Relaxed structures from a DFT study of cyclo[CH(Si)CHCHCHCH] adsorbed on Si-terminated PtSi(011) (axes b < a < c)

They can include metastable forms and reference structures, such as a clean host or a free molecule. Learned potentials proposed many of the starting structures, and made any amorphous part.

A slab (C5H5Pt48Si49), relaxed in rev-vdW-DF2 with the first 48 atoms held:
107
Lattice="13.2958 0 0 -5.9615 11.8844 0 0 0 25" pbc="T T F"
Si 6.135 1.099 6
Si 12.101 1.52 6
Si 1.321 4.07 6
Si 7.286 4.491 6
Si -3.494 7.041 6
Si 2.472 7.462 6
Si 4.988 10.012 6
Si -2.342 10.433 6
Pt 3.877 0.831 6.859
Pt 8.06 2.352 6.859
Pt -0.938 3.802 6.859
Pt 3.245 5.323 6.859
Pt 7.544 6.773 6.859
Pt -1.569 8.294 6.859
Pt 2.729 9.744 6.859
Pt 6.912 11.265 6.859
Pt 10.164 0.376 7.21
Pt 1.167 1.826 7.21
Pt 5.35 3.347 7.21
Pt 9.648 4.797 7.21
Pt 0.535 6.318 7.21
Pt 4.834 7.768 7.21
Pt -4.279 9.289 7.21
Pt 0.019 10.739 7.21
Si 7.906 0.108 8.069
Si 10.422 2.658 8.069
Si 3.091 3.079 8.069
Si 5.607 5.629 8.069
Si -1.723 6.051 8.069
Si 0.793 8.601 8.069
Si 6.758 9.022 8.069
Si -4.021 11.572 8.069
Si 4.608 0.151 9.099
Si 7.124 2.701 9.099
Si -0.206 3.122 9.099
Si 2.31 5.672 9.099
Si 8.275 6.093 9.099
Si -2.505 8.643 9.099
Si 3.461 9.065 9.099
Si 5.977 11.615 9.099
Pt 0.567 0.984 9.958
Pt 4.866 2.433 9.958
Pt 9.049 3.955 9.958
Pt 0.051 5.405 9.958
Pt 4.234 6.926 9.958
Pt 8.533 8.376 9.958
Pt -0.58 9.897 9.958
Pt 3.719 11.347 9.958
Pt 6.963 0.485 10.246
Pt 11.165 1.967 10.288
Pt 2.139 3.455 10.295
Pt 6.355 4.941 10.26
Pt -2.667 6.413 10.278
Pt 1.547 7.892 10.265
Pt 5.805 9.381 10.252
Pt -3.277 10.877 10.258
Si 1.773 10.193 11.024
Si -1.952 4.267 11.132
Si 4.125 4.624 11.139
Si 6.515 7.242 11.119
Si 7.785 10.553 11.129
Si 2.807 1.297 11.153
Si 8.931 1.665 11.202
Si -0.67 7.552 11.155
Si 5.506 1.685 12.133
Si -0.408 1.236 12.321
Si 8.07 4.185 12.286
Si 0.77 4.608 12.334
Si 3.238 7.134 12.316
Si 9.217 7.573 12.294
Si -1.632 10.083 12.255
Si 4.405 10.564 12.299
Pt 0.363 11.333 12.83
Pt 5.755 3.943 13.024
Pt 5.221 8.376 13.027
Pt -3.914 9.883 13.039
Pt 10.508 0.975 13.118
Pt 1.605 2.404 13.112
Pt 10.043 5.386 13.05
Pt 0.916 6.92 13.124
Pt 2.435 9.351 13.146
Pt 3.619 0.4 13.244
Pt -1.212 3.386 13.216
Pt 7.261 6.363 13.191
Pt 6.701 10.83 13.224
Pt 3.098 4.862 13.272
Pt -1.771 7.842 13.256
Pt 7.732 1.897 13.382
Si 0.165 9.204 14.12
Si 2.65 11.612 14.145
Si 1.33 0.168 14.192
Si 9.774 3.148 14.183
Si -0.972 5.678 14.188
Si 5.007 6.141 14.191
Si 7.482 8.65 14.177
Si 4.009 2.66 14.269
Si 5.84 0.872 14.808
C 0.164 9.914 15.964
C 2.109 11.423 16.025
C 0.546 11.431 16.091
C 1.378 9.242 16.546
H -0.789 9.673 16.457
H 8.52 0.376 16.581
C 2.447 10.06 16.554
H 1.399 8.181 16.805
H 3.46 9.769 16.837
H 0.255 11.752 17.109

A slab (C5H5Pt48Si49), relaxed in rev-vdW-DF2 with the first 48 atoms held:
107
Lattice="13.2958 0 0 -5.9615 11.8844 0 0 0 25" pbc="T T F"
Si 6.135 1.099 6
Si 12.101 1.52 6
Si 1.321 4.07 6
Si 7.286 4.491 6
Si -3.494 7.041 6
Si 2.472 7.462 6
Si 4.988 10.012 6
Si -2.342 10.433 6
Pt 3.877 0.831 6.859
Pt 8.06 2.352 6.859
Pt -0.938 3.802 6.859
Pt 3.245 5.323 6.859
Pt 7.544 6.773 6.859
Pt -1.569 8.294 6.859
Pt 2.729 9.744 6.859
Pt 6.912 11.265 6.859
Pt 10.164 0.376 7.21
Pt 1.167 1.826 7.21
Pt 5.35 3.347 7.21
Pt 9.648 4.797 7.21
Pt 0.535 6.318 7.21
Pt 4.834 7.768 7.21
Pt -4.279 9.289 7.21
Pt 0.019 10.739 7.21
Si 7.906 0.108 8.069
Si 10.422 2.658 8.069
Si 3.091 3.079 8.069
Si 5.607 5.629 8.069
Si -1.723 6.051 8.069
Si 0.793 8.601 8.069
Si 6.758 9.022 8.069
Si -4.021 11.572 8.069
Si 4.608 0.151 9.099
Si 7.124 2.701 9.099
Si -0.206 3.122 9.099
Si 2.31 5.672 9.099
Si 8.275 6.093 9.099
Si -2.505 8.643 9.099
Si 3.461 9.065 9.099
Si 5.977 11.615 9.099
Pt 0.567 0.984 9.958
Pt 4.866 2.433 9.958
Pt 9.049 3.955 9.958
Pt 0.051 5.405 9.958
Pt 4.234 6.926 9.958
Pt 8.533 8.376 9.958
Pt -0.58 9.897 9.958
Pt 3.719 11.347 9.958
Pt 6.942 0.462 10.199
Pt 5.798 9.383 10.248
Pt 11.223 1.969 10.264
Pt 2.142 3.43 10.264
Pt 6.346 4.954 10.262
Pt -2.686 6.402 10.295
Pt 1.538 7.907 10.288
Pt -3.266 10.898 10.295
Si 8.959 1.657 10.952
Si 4.096 4.636 11.112
Si 6.5 7.25 11.133
Si 1.766 10.187 11.084
Si 7.788 10.557 11.124
Si -1.988 4.276 11.163
Si -0.694 7.57 11.153
Si 2.825 1.285 11.263
Si 5.366 1.708 12.25
Si -0.462 1.255 12.286
Si 7.998 4.251 12.282
Si 0.642 4.654 12.317
Si 3.183 7.213 12.304
Si 9.196 7.571 12.32
Si -1.657 10.146 12.252
Si 4.369 10.536 12.315
Pt 0.373 11.414 12.803
Pt 10.481 0.983 12.943
Pt 7.715 1.942 12.879
Pt 1.5 2.45 13.048
Pt 5.638 4.014 13.026
Pt 5.193 8.381 13.041
Pt 0.854 6.956 13.148
Pt -3.935 9.923 13.051
Pt 2.947 4.938 13.192
Pt 9.924 5.347 13.214
Pt 7.216 6.399 13.235
Pt -1.825 7.865 13.237
Pt 6.675 10.844 13.198
Pt -1.317 3.43 13.277
Pt 2.392 9.399 13.274
Pt 3.614 0.454 13.6
Si 2.592 11.774 14.018
Si 1.245 0.212 14.241
Si 3.752 2.836 14.198
Si 9.616 2.895 14.18
Si -1.05 5.706 14.173
Si 4.919 6.155 14.214
Si 7.475 8.689 14.176
Si 0.102 9.219 14.213
Si -0.521 11.448 15.048
C 8.311 0.613 15.787
C 8.735 2.151 15.859
C 6.791 0.548 16.203
C 7.449 2.832 16.2
H 7.372 3.917 16.294
C 6.42 1.984 16.384
H 8.923 0.034 16.495
H 9.495 2.299 16.649
H 5.41 2.3 16.657
H 0.731 11.883 17.159
